Relaxed structures from a DFT study of a regular In-O bond near the interface of amorphous Al2O3 on amorphous In3GaZn2O8

They can include metastable forms and reference structures, such as a clean host or a free molecule. Learned potentials proposed many of the starting structures, and made any amorphous part.

A reaction's end (Al52Ga10H2In30O158Zn20), relaxed in r2SCAN:
272
Lattice="11 0 0 0 11 0 0 0 26.1985" pbc="T T T"
O 7.537 9.471 0.247
O 0.328 10.067 0.205
In 8.232 3.514 0.403
In 2.548 3.754 0.639
O 5.541 7.161 0.624
Zn 6.937 0.241 0.802
Zn 3.585 0.35 0.765
O 9.229 5.178 1.003
Ga 5.728 5.27 1.049
In 3.465 7.454 1.098
In 9.394 9.106 1.085
O 5.965 3.188 1.156
O 1.315 7.732 1.156
O 3.85 5.221 1.415
In 0.094 6.024 1.427
Zn 0.047 2.428 1.634
O 9.179 2.242 1.713
O 3.271 9.681 1.722
O 3.291 2.051 1.894
Zn 1.336 9.716 1.954
O 1.036 3.991 2.275
O 5.864 0.111 2.422
O 9.459 7.485 2.409
O 0.87 0.792 2.566
O 8.866 10.525 2.567
O 6.537 5.633 2.748
Zn 8.47 5.725 2.713
In 5.322 2.117 2.807
O 3.963 7.267 3.155
Zn 4.129 5.198 3.415
Ga 10.333 0.091 3.521
Ga 2.348 1.554 3.455
Zn 8.88 2.746 3.535
In 4.316 9.485 3.53
O 0.593 6.524 3.62
O 0.25 9.438 3.627
O 7.165 1.986 3.929
O 9.46 4.52 4.018
Ga 10.207 7.736 4.123
In 7.285 10.713 4.135
O 3.627 0.435 4.229
O 4.717 3.543 4.213
O 6.169 8.942 4.212
In 0.667 4.46 4.336
Zn 2.342 7.142 4.288
O 10.049 1.515 4.601
In 6.427 6.899 4.55
O 2.673 5.31 4.835
O 1.791 2.599 4.862
O 8.546 7.145 5.003
O 2.988 8.768 5.164
Zn 1.196 9.47 5.369
O 8.879 10.168 5.541
In 6.348 2.892 5.632
O 6.871 5.004 5.668
O 10.854 8.101 5.904
Zn 4.356 0.521 6.017
O 6.413 0.513 5.99
In 8.975 5.022 6.063
In 3.202 3.89 6.17
O 0.119 4.867 6.335
O 5.193 6.952 6.261
In 9.143 1.048 6.46
Zn 1.206 1.588 6.467
O 4.558 2.372 6.616
O 8.167 2.976 6.757
In 8.882 8.434 6.832
O 1.262 10.673 6.821
Zn 0.396 6.593 7.132
In 3.945 8.326 7.068
Zn 5.894 5.492 7.302
O 10.648 1.913 7.494
O 9.351 6.463 7.647
O 4.333 10.353 7.589
O 2.149 2.839 7.691
O 1.864 7.843 7.755
O 7.197 8.777 8.014
In 6.449 10.788 8.018
O 4.233 4.696 8.057
Ga 0.974 9.515 8.19
O 8.382 0.573 8.393
In 4.006 2.544 8.705
O 10.197 9.251 8.769
O 5.977 1.737 8.921
In 7.825 2.772 8.864
O 6.896 4.831 8.905
In 0.401 2.992 9.026
O 4.424 8.102 9.195
Zn 8.707 5.621 9.264
O 9.508 3.862 9.704
Zn 2.39 7.477 9.659
O 1.823 9.666 9.827
In 6.59 8.197 9.943
In 3.96 10.116 9.869
O 3.278 1.078 10.003
In 4.972 5.156 10.029
O 0.522 6.798 10.072
In 9.333 0.056 10.162
Ga 10.223 8.05 10.249
O 6.083 10.247 10.224
O 1.873 3.64 10.332
O 10.879 1.373 10.403
O 8.554 7.228 10.424
Zn 1.521 0.449 10.676
O 4.671 3.233 10.739
Zn 6.014 1.587 10.924
O 8.018 1.673 10.883
O 3.33 6.265 10.861
O 6.077 6.507 11.162
In 1.441 5.292 11.507
O 9.988 9.456 11.539
Ga 3.056 2.751 11.604
In 9.321 2.984 11.836
O 3.676 9.487 12.007
Zn 7.904 6.378 12.144
O 2.124 1.308 12.332
In 4.45 7.425 12.263
O 10.848 4.188 12.485
O 7.962 4.512 12.587
H 1.363 6.668 12.601
O 5.282 1.226 12.674
O 6.191 8.567 12.682
O 2.846 4.125 12.827
Zn 5.445 10.334 12.794
O 10.038 1.464 13.305
Ga 9.918 8.921 13.336
O 8.679 7.547 13.541
Ga 0.861 1.424 13.617
H 1.286 5.997 13.628
In 2.415 9.369 13.659
O 3.423 7.486 14.029
O 0.562 8.332 13.983
Ga 5.86 2.031 14.2
O 5.648 3.884 14.216
Al 10.943 4.192 14.215
Al 7.493 4.198 14.26
Zn 3.827 4.506 14.333
O 7.667 2.404 14.472
O 0.951 5.617 14.544
In 7.077 8.515 14.576
O 1.306 10.912 14.555
O 6.299 10.466 14.665
O 0.925 2.855 14.764
O 9.364 9.935 14.821
O 9.415 4.491 15.05
In 9.122 1.089 15.2
Al 0.665 7.188 15.322
O 7.232 5.674 15.359
O 3.039 9.368 15.726
O 5.216 1.571 15.929
O 3.996 5.752 15.907
Al 3.65 7.641 15.883
O 5.577 7.664 15.942
Al 8.9 5.935 15.991
O 10.081 7.272 16.058
Al 6.118 0.061 16.291
O 2.966 3.511 16.311
Al 1.793 10.512 16.26
Al 5.725 5.834 16.399
O 1.945 6.969 16.449
Al 9.647 9.027 16.367
Al 1.206 2.637 16.537
O 7.962 8.55 16.625
O 10.357 2.056 16.7
Al 2.348 5.183 16.705
O 7.807 0.393 16.79
O 2.024 1.123 16.883
O 0.244 9.713 16.932
Al 4.497 2.854 16.962
O 0.609 4.317 17.069
O 5.689 4.17 17.233
Al 9.735 3.561 17.419
O 5.443 9.865 17.395
Al 6.446 8.277 17.502
O 8.838 5.135 17.564
O 7.994 2.869 17.845
O 3.907 7.757 17.913
O 6.584 6.406 17.962
Al 7.213 4.436 18.134
O 2.551 10.246 18.225
Al 7.878 1.213 18.352
Al 4.058 9.422 18.376
O 4.17 2.015 18.459
O 2.535 5.284 18.467
Al 2.504 1.124 18.721
Al 0.799 9.622 18.677
O 1.391 2.571 18.8
Al 2.678 6.967 18.919
Al 1.075 4.377 19.086
O 6.432 0.607 19.179
O 10.155 3.489 19.204
O 1.293 8.007 19.168
O 6.766 8.559 19.254
O 10.106 9.102 19.265
O 9.292 0.881 19.371
O 10.998 5.76 19.445
Al 10.847 1.854 19.548
O 0.752 0.211 19.565
Al 7.165 6.828 19.689
O 7.449 4.755 19.882
Al 10.624 7.445 19.907
Al 5.034 1.562 19.977
Al 9.389 5.05 19.954
O 8.878 6.824 20.029
O 4.488 9.395 20.16
Al 6.336 10.013 20.305
Al 9.438 10.356 20.273
O 3.303 0.901 20.417
O 3.376 6.809 20.543
O 1.791 4.321 20.901
O 5.882 6.418 20.871
O 5.867 2.859 20.967
O 7.93 10.222 21.081
O 0.399 1.912 21.283
Al 6.088 4.664 21.32
Al 4.774 7.79 21.294
O 5.526 0.394 21.401
Al 0.914 0.2 21.473
Al 3.749 10.505 21.498
O 9.789 4.655 21.637
Al 2.895 5.516 21.631
O 0.101 7.444 21.624
O 2.036 9.834 21.554
O 10.372 10.411 21.746
O 6.118 8.808 21.98
Al 1.33 3.108 22.095
O 4.315 4.597 22.202
Al 6.462 1.707 22.302
Al 1.656 8.162 22.389
Al 0.064 5.768 22.528
O 3.579 8.279 22.59
O 8.127 2.293 22.686
Al 7.51 9.582 22.669
O 7.136 4.863 22.829
O 1.84 6.312 22.802
O 2.724 2.426 23.007
Al 8.77 4.091 22.973
O 0.593 4.055 23.337
O 3.936 10.921 23.308
O 0.976 0.427 23.44
Al 10.405 10 23.443
Al 4.1 3.421 23.513
O 8.931 8.903 23.484
O 6.991 0.091 23.579
O 5.546 2.405 23.688
O 9.781 5.891 23.784
Al 2.608 0.875 23.887
O 0.7 8.808 23.863
O 4.949 6.426 24.098
Al 6.502 5.76 24.24
Al 4.095 7.901 24.214
Al 8.493 1.495 24.259
Al 9.199 7.381 24.431
Al 5.37 10.798 24.355
O 9.789 0.322 24.576
O 9.294 3.359 24.598
O 7.502 7.111 24.848
O 5.338 9.093 24.822
Al 0.021 3.86 24.97
O 3.97 3.398 25.297
O 2.771 8.044 25.348
Al 0.488 0.614 25.369
O 2.307 0.638 25.564
Al 5.646 2.591 25.596
O 6.554 4.598 25.577
Al 0.977 8.406 25.625
O 7.422 1.782 25.658
O 5.15 0.767 25.829
O 10.221 7.77 25.807
Al 6.505 8.212 25.833
O 0.408 2.338 25.865
O 0.988 4.959 25.965

A reaction's end (Al52Ga10H2In30O158Zn20), relaxed in r2SCAN:
272
Lattice="11 0 0 0 11 0 0 0 26.1985" pbc="T T T"
O 7.54 9.471 0.247
O 0.334 10.066 0.207
In 8.24 3.513 0.399
In 2.554 3.745 0.643
O 5.545 7.16 0.629
Zn 6.939 0.234 0.817
Zn 3.598 0.338 0.776
O 9.226 5.177 1.01
Ga 5.731 5.268 1.05
In 3.469 7.452 1.104
In 9.396 9.107 1.084
O 5.973 3.188 1.154
O 1.318 7.73 1.159
O 3.853 5.216 1.419
In 0.089 6.028 1.42
Zn 0.048 2.418 1.627
O 9.181 2.235 1.712
O 3.275 9.673 1.737
O 3.293 2.037 1.91
Zn 1.34 9.717 1.953
O 1.039 3.976 2.269
O 5.85 0.105 2.432
O 9.446 7.485 2.407
O 0.867 0.788 2.564
O 8.851 10.521 2.569
Zn 8.459 5.722 2.717
In 5.33 2.117 2.797
O 6.526 5.629 2.758
O 3.943 7.263 3.166
Zn 4.129 5.188 3.42
Ga 10.325 0.093 3.506
Ga 2.342 1.543 3.469
Zn 8.871 2.731 3.534
O 0.577 6.512 3.615
O 0.238 9.435 3.618
In 4.295 9.464 3.563
O 7.163 1.969 3.934
O 9.444 4.506 4.016
Ga 10.195 7.73 4.117
O 4.713 3.526 4.206
O 6.157 8.925 4.22
In 7.27 10.702 4.15
O 3.566 0.386 4.268
In 0.653 4.437 4.316
Zn 2.321 7.125 4.293
O 10.048 1.506 4.601
In 6.419 6.886 4.572
O 2.661 5.293 4.827
O 1.779 2.585 4.879
O 8.544 7.129 5.008
O 2.955 8.731 5.211
Zn 1.183 9.489 5.351
In 6.325 2.882 5.626
O 8.854 10.164 5.565
O 6.857 4.997 5.686
O 10.852 8.098 5.894
Zn 4.32 0.515 6.043
O 6.353 0.496 5.981
In 8.965 4.987 6.066
In 3.154 3.893 6.192
O 0.116 4.841 6.308
O 5.15 6.921 6.262
In 9.181 1.04 6.474
Zn 1.184 1.6 6.51
O 4.531 2.386 6.618
O 8.143 2.948 6.743
In 8.88 8.408 6.835
O 1.154 10.669 6.823
Zn 0.387 6.567 7.062
In 3.909 8.278 7.108
Zn 5.866 5.481 7.321
O 10.625 2.004 7.509
O 4.306 10.315 7.605
O 2.137 2.835 7.729
O 9.365 6.428 7.653
O 1.797 7.766 7.833
O 7.161 8.729 7.965
In 6.445 10.76 7.993
O 4.172 4.73 8.086
Ga 0.938 9.478 8.179
O 8.379 0.539 8.379
In 4.011 2.561 8.705
In 7.798 2.761 8.847
O 10.19 9.154 8.782
O 5.963 1.714 8.912
O 6.838 4.821 8.913
In 0.39 3.034 9.092
O 4.368 8.031 9.228
Zn 8.651 5.588 9.253
O 9.451 3.843 9.703
Zn 2.311 7.409 9.72
O 1.849 9.722 9.759
In 6.573 8.158 9.899
In 3.974 10.119 9.868
O 3.3 1.102 10.024
In 4.846 5.205 10.059
In 9.291 0.048 10.171
O 6.095 10.2 10.169
Ga 10.165 8.016 10.304
O 10.853 1.352 10.374
O 1.863 3.726 10.378
O 8.502 7.192 10.404
O 0.505 6.798 10.474
Zn 1.514 0.482 10.626
O 4.66 3.259 10.729
Zn 5.974 1.637 10.919
O 7.972 1.645 10.87
O 3.207 6.317 11.055
O 6.018 6.508 11.157
H 1.637 8.871 11.521
O 9.884 9.472 11.514
Ga 3.029 2.742 11.567
In 9.242 2.934 11.849
In 1.435 5.289 11.819
H 1.349 8.358 11.982
O 3.787 9.585 12.027
Zn 7.876 6.391 12.149
O 2.098 1.298 12.312
In 4.493 7.509 12.291
O 10.856 3.991 12.413
O 7.96 4.525 12.585
O 5.324 1.244 12.682
O 6.277 8.57 12.677
O 2.901 4.08 12.846
Zn 5.545 10.356 12.793
O 10.015 1.384 13.294
Ga 9.915 8.962 13.315
O 8.714 7.549 13.512
Ga 0.834 1.454 13.594
In 2.478 9.493 13.672
O 0.593 8.443 13.893
O 0.876 5.704 13.988
O 3.407 7.554 14.004
Al 10.951 4.242 14.137
Ga 5.889 2.058 14.203
O 5.68 3.903 14.235
Al 7.529 4.216 14.271
Zn 3.847 4.494 14.363
O 7.7 2.415 14.464
In 7.134 8.509 14.588
O 1.344 10.989 14.589
O 0.924 2.901 14.727
O 6.335 10.455 14.674
O 9.37 9.922 14.827
O 9.436 4.503 15.014
Al 0.722 7.084 14.997
In 9.132 1.072 15.21
O 7.269 5.702 15.351
O 3.057 9.39 15.748
O 5.235 1.575 15.925
O 4.042 5.768 15.898
O 10.186 7.24 15.915
Al 3.634 7.638 15.856
O 5.608 7.684 15.943
Al 8.954 5.959 15.96
O 1.919 6.874 16.235
Al 6.131 0.064 16.291
O 3 3.524 16.283
Al 9.751 8.961 16.318
Al 1.808 10.536 16.285
Al 5.761 5.855 16.389
Al 1.213 2.648 16.481
O 8.059 8.478 16.631
O 10.378 2.065 16.68
Al 2.378 5.187 16.706
O 7.813 0.398 16.794
O 2.037 1.157 16.902
O 0.267 9.736 16.947
Al 4.528 2.867 16.957
O 0.64 4.312 17.05
O 5.721 4.182 17.221
Al 9.762 3.571 17.405
O 5.478 9.855 17.399
O 8.87 5.151 17.534
Al 6.516 8.283 17.493
O 8.022 2.881 17.834
O 3.843 7.757 17.872
O 6.604 6.414 17.965
Al 7.246 4.453 18.119
O 2.57 10.271 18.233
Al 4.066 9.415 18.348
Al 7.897 1.226 18.35
O 4.193 2.041 18.459
O 2.541 5.306 18.46
Al 2.525 1.152 18.727
Al 0.813 9.635 18.686
O 1.415 2.587 18.85
Al 2.689 6.972 18.953
Al 1.091 4.383 19.089
O 6.449 0.618 19.175
O 10.174 3.5 19.195
O 1.306 8.012 19.163
O 6.798 8.563 19.25
O 10.129 9.107 19.285
O 9.307 0.897 19.375
O 0.017 5.766 19.448
O 0.76 0.219 19.582
Al 10.866 1.866 19.56
Al 7.187 6.831 19.691
O 7.473 4.759 19.874
Al 10.64 7.452 19.912
Al 5.055 1.57 19.974
Al 9.41 5.053 19.96
O 8.898 6.825 20.037
O 4.504 9.389 20.145
Al 6.353 10.019 20.292
Al 9.456 10.369 20.275
O 3.329 0.91 20.414
O 3.398 6.808 20.558
O 1.806 4.339 20.916
O 5.902 6.42 20.871
O 5.886 2.863 20.97
O 7.944 10.231 21.078
O 0.403 1.919 21.302
Al 6.108 4.666 21.318
Al 4.795 7.796 21.298
O 5.543 0.394 21.396
Al 0.922 0.205 21.483
Al 3.766 10.509 21.49
O 9.809 4.652 21.641
O 0.125 7.443 21.627
O 2.051 9.843 21.558
Al 2.914 5.522 21.654
O 10.38 10.417 21.757
O 6.135 8.811 21.978
Al 1.346 3.115 22.098
O 4.334 4.597 22.211
Al 6.476 1.707 22.302
Al 1.672 8.17 22.397
Al 0.084 5.77 22.534
O 3.595 8.287 22.591
O 8.14 2.294 22.691
Al 7.525 9.587 22.664
O 7.153 4.864 22.83
O 1.86 6.323 22.821
O 2.737 2.424 23.009
Al 8.785 4.09 22.976
O 0.614 4.062 23.344
O 3.954 10.924 23.305
Al 10.412 9.999 23.449
O 0.989 0.426 23.45
Al 4.114 3.416 23.517
O 8.941 8.902 23.485
O 7.006 0.092 23.581
O 5.559 2.4 23.691
O 9.795 5.894 23.784
Al 2.625 0.872 23.891
O 0.709 8.81 23.868
O 4.961 6.43 24.097
Al 6.512 5.759 24.24
Al 4.103 7.903 24.218
Al 8.498 1.486 24.26
Al 9.206 7.38 24.432
Al 5.384 10.797 24.357
O 9.799 0.321 24.581
O 9.309 3.361 24.602
O 5.347 9.093 24.825
O 7.511 7.11 24.852
Al 0.035 3.859 24.972
O 3.979 3.391 25.3
Al 0.504 0.611 25.367
O 2.779 8.046 25.352
O 2.324 0.63 25.569
Al 5.656 2.584 25.597
O 6.56 4.599 25.578
Al 0.985 8.405 25.629
O 7.43 1.78 25.66
O 5.161 0.762 25.834
O 10.228 7.768 25.81
Al 6.51 8.209 25.835
O 0.428 2.337 25.864
O 0.994 4.959 25.971

A reaction's end (Al52Ga10H2In30O158Zn20), relaxed in HSE06:
272
Lattice="11 0 0 0 11 0 0 0 26.1985" pbc="T T T"
O 0.356 10.093 0.19
In 8.299 3.504 0.316
O 7.515 9.447 0.256
In 2.572 3.763 0.634
O 5.55 7.144 0.612
Zn 6.881 0.203 0.807
Zn 3.569 0.361 0.758
O 9.254 5.165 1.011
O 5.971 3.183 1.144
Ga 5.749 5.26 1.05
In 3.478 7.455 1.08
O 1.326 7.723 1.137
In 9.365 9.101 1.108
O 3.872 5.213 1.417
In 0.108 6.02 1.405
Zn 0.057 2.434 1.575
O 9.184 2.265 1.694
O 3.28 9.687 1.727
O 3.313 2.049 1.911
Zn 1.34 9.717 1.932
O 1.052 3.984 2.26
O 9.456 7.484 2.423
O 5.861 0.124 2.458
O 0.875 0.809 2.557
O 8.868 10.509 2.589
Zn 8.476 5.703 2.706
In 5.359 2.133 2.794
O 6.535 5.652 2.766
O 3.938 7.28 3.131
Zn 4.153 5.189 3.413
Ga 10.353 0.098 3.492
Ga 2.364 1.536 3.454
Zn 8.889 2.716 3.522
In 4.299 9.461 3.544
O 0.599 6.51 3.603
O 0.267 9.447 3.623
O 7.172 1.969 3.952
O 9.461 4.497 4.021
Ga 10.223 7.728 4.115
O 4.744 3.521 4.213
O 6.162 8.935 4.199
In 7.288 10.699 4.165
O 3.565 0.369 4.279
In 0.676 4.446 4.302
Zn 2.349 7.112 4.283
O 10.032 1.475 4.609
In 6.468 6.91 4.585
O 2.696 5.279 4.836
O 1.799 2.586 4.855
O 8.568 7.141 5.026
O 2.992 8.716 5.207
Zn 1.22 9.478 5.364
In 6.364 2.893 5.632
O 8.846 10.159 5.608
O 6.894 4.997 5.69
O 10.873 8.099 5.886
Zn 4.382 0.512 6.034
O 6.417 0.5 6.013
In 8.998 4.996 6.055
In 3.193 3.846 6.158
O 0.137 4.862 6.281
O 5.227 6.963 6.286
In 9.151 1.035 6.485
Zn 1.208 1.571 6.464
O 4.585 2.379 6.625
O 8.155 2.956 6.783
O 1.23 10.653 6.844
In 8.921 8.41 6.853
Zn 0.425 6.58 7.056
In 3.945 8.296 7.099
Zn 5.899 5.473 7.315
O 10.64 2.001 7.43
O 9.393 6.423 7.647
O 4.364 10.323 7.611
O 2.181 2.799 7.698
O 1.852 7.782 7.816
O 7.226 8.77 8.002
In 6.491 10.786 8.028
O 4.24 4.691 8.091
Ga 0.978 9.473 8.198
O 8.418 0.575 8.451
In 4.04 2.546 8.709
O 10.234 9.149 8.772
O 6.002 1.732 8.949
In 7.84 2.784 8.883
O 6.903 4.829 8.935
In 0.408 2.931 9.03
O 4.415 8.078 9.216
Zn 8.714 5.611 9.265
O 9.542 3.856 9.745
Zn 2.378 7.518 9.746
O 1.88 9.659 9.805
In 6.601 8.18 9.892
In 4.007 10.126 9.861
In 4.948 5.184 10.048
O 3.33 1.091 10.051
O 6.116 10.205 10.202
In 9.287 0.122 10.273
O 10.931 1.298 10.333
O 1.866 3.58 10.331
Ga 10.209 8.067 10.31
O 8.558 7.218 10.424
O 0.584 6.889 10.466
Zn 1.56 0.405 10.688
O 4.672 3.264 10.737
O 8.038 1.763 10.926
Zn 6.032 1.684 10.959
O 3.299 6.266 10.955
O 6.051 6.553 11.144
In 1.488 5.194 11.548
Ga 3.075 2.682 11.587
O 9.928 9.502 11.555
In 9.319 3.106 11.905
O 3.679 9.524 12.013
Zn 7.883 6.44 12.165
In 4.481 7.492 12.274
O 2.104 1.281 12.353
O 10.864 4.354 12.558
O 7.931 4.565 12.59
O 5.291 1.265 12.688
H 1.356 6.92 12.654
O 6.193 8.594 12.726
O 2.837 4.075 12.807
Zn 5.453 10.37 12.823
H 1.962 6.638 13.015
O 10.014 1.51 13.266
Ga 9.908 8.958 13.358
O 8.655 7.61 13.544
Ga 0.828 1.423 13.627
In 2.429 9.433 13.68
O 0.564 8.313 13.913
O 3.423 7.558 14.019
Ga 5.853 2.082 14.22
O 5.631 3.924 14.211
Al 7.488 4.244 14.272
Al 0.033 4.284 14.302
Zn 3.769 4.473 14.366
O 7.662 2.45 14.473
In 7.075 8.556 14.61
O 1.259 10.906 14.566
O 6.302 10.505 14.677
O 0.87 2.826 14.785
O 9.382 9.978 14.834
O 1.149 5.495 14.869
O 9.421 4.557 14.988
In 9.101 1.129 15.203
Al 0.711 7.148 15.254
O 7.226 5.697 15.373
O 3.09 9.456 15.709
O 5.189 1.614 15.931
O 3.966 5.804 15.873
Al 3.646 7.694 15.892
O 5.583 7.693 15.94
Al 8.912 5.946 15.984
O 10.103 7.282 15.992
Al 6.095 0.104 16.298
O 2.92 3.548 16.275
Al 1.786 10.521 16.276
Al 5.692 5.858 16.39
Al 9.674 9.022 16.352
Al 2.203 5.257 16.535
O 1.945 7.145 16.471
Al 1.159 2.634 16.561
O 7.982 8.564 16.631
O 10.301 2.046 16.715
O 7.777 0.439 16.785
O 2.005 1.135 16.887
O 0.24 9.73 16.945
Al 4.445 2.904 16.96
O 0.505 4.261 17.142
O 5.66 4.202 17.227
O 5.452 9.891 17.4
Al 9.717 3.555 17.476
O 8.826 5.135 17.546
Al 6.451 8.293 17.503
O 7.963 2.887 17.876
O 3.933 7.788 17.899
O 6.579 6.421 17.958
Al 7.196 4.467 18.12
O 2.542 10.255 18.221
O 2.46 5.318 18.336
Al 7.869 1.226 18.358
O 4.145 2.038 18.45
Al 4.06 9.446 18.369
Al 2.488 1.13 18.718
Al 0.79 9.618 18.682
O 1.361 2.559 18.806
Al 2.663 6.973 18.834
Al 1.07 4.386 19.04
O 6.423 0.616 19.19
O 1.287 8.006 19.174
O 10.106 3.474 19.263
O 6.759 8.563 19.256
O 10.105 9.094 19.274
O 9.282 0.875 19.374
O 10.987 5.741 19.487
O 0.741 0.203 19.581
Al 10.835 1.852 19.57
Al 7.166 6.831 19.683
O 7.431 4.774 19.878
Al 10.626 7.439 19.914
Al 5.02 1.567 19.953
Al 9.377 5.049 19.995
O 8.875 6.823 20.032
O 4.485 9.415 20.152
Al 6.334 10.018 20.307
Al 9.442 10.352 20.273
O 3.313 0.898 20.399
O 3.397 6.794 20.462
O 1.837 4.302 20.843
O 5.848 2.877 20.94
O 5.892 6.434 20.879
O 7.931 10.216 21.081
Al 4.763 7.797 21.247
O 0.411 1.91 21.294
Al 6.075 4.684 21.309
O 5.524 0.409 21.411
Al 0.909 0.196 21.482
Al 3.748 10.511 21.493
Al 2.908 5.521 21.567
O 0.098 7.455 21.627
O 2.043 9.842 21.567
O 9.739 4.676 21.696
O 10.368 10.411 21.751
O 6.102 8.822 21.956
Al 1.369 3.116 22.057
O 4.318 4.607 22.19
Al 6.411 1.748 22.259
Al 1.658 8.156 22.375
Al 0.083 5.779 22.539
O 3.584 8.252 22.563
Al 7.514 9.539 22.649
O 8.097 2.21 22.69
O 1.867 6.316 22.741
O 7.128 4.817 22.824
Al 8.715 3.956 22.936
O 2.748 2.422 22.985
O 0.647 4.071 23.294
O 3.932 10.913 23.307
O 0.979 0.423 23.445
Al 10.411 9.97 23.436
Al 4.104 3.434 23.508
O 8.936 8.88 23.464
O 7.01 0.022 23.621
O 5.543 2.399 23.679
Al 2.611 0.886 23.879
O 9.974 5.966 23.89
O 0.709 8.797 23.861
O 4.977 6.413 24.106
Al 8.358 1.277 24.22
Al 6.525 5.738 24.238
Al 4.096 7.872 24.19
Al 9.237 7.394 24.45
Al 5.358 10.769 24.351
O 9.773 0.28 24.555
O 9.293 3.455 24.565
O 7.53 7.093 24.829
O 5.338 9.066 24.803
Al 0.017 3.933 24.912
Al 0.478 0.638 25.334
O 3.986 3.399 25.29
O 2.783 8.039 25.338
O 2.305 0.7 25.557
O 7.421 1.766 25.642
Al 5.657 2.587 25.593
O 6.578 4.59 25.583
Al 0.982 8.428 25.627
O 5.154 0.748 25.82
O 0.36 2.365 25.807
O 10.208 7.839 25.842
Al 6.507 8.183 25.806
O 1.023 4.949 25.966
